Relaxed crystal structures

AgTaWO6 (R3), relaxed in r2SCAN:
{"group": "R3", "cell": {"a": 5.444, "c": 13.562}, "sites": [["Ag", "3a", 0, 0, 0], ["Ta", "3a", 0, 0, 0.2574], ["W", "3a", 0, 0, 0.7561], ["O", "9b", 0.0035, 0.462, 0.4923], ["O", "9b", 0.1174, 0.777, 0.329]]}

AgTaWO6 (Ima2), relaxed in r2SCAN:
{"group": "Ima2", "cell": {"a": 7.335, "b": 10.22, "c": 7.417}, "sites": [["Ag", "4b", 0.25, 0.2447, 0.075], ["Ta", "4a", 0, 0, 0.3308], ["W", "4b", 0.25, 0.7684, 0.0365], ["O", "4b", 0.25, 0.6865, 0.3068], ["O", "4b", 0.25, 0.0733, 0.3158], ["O", "8c", 0.4323, 0.8684, 0.5009], ["O", "8c", 0.4334, 0.875, 0.1263]]}
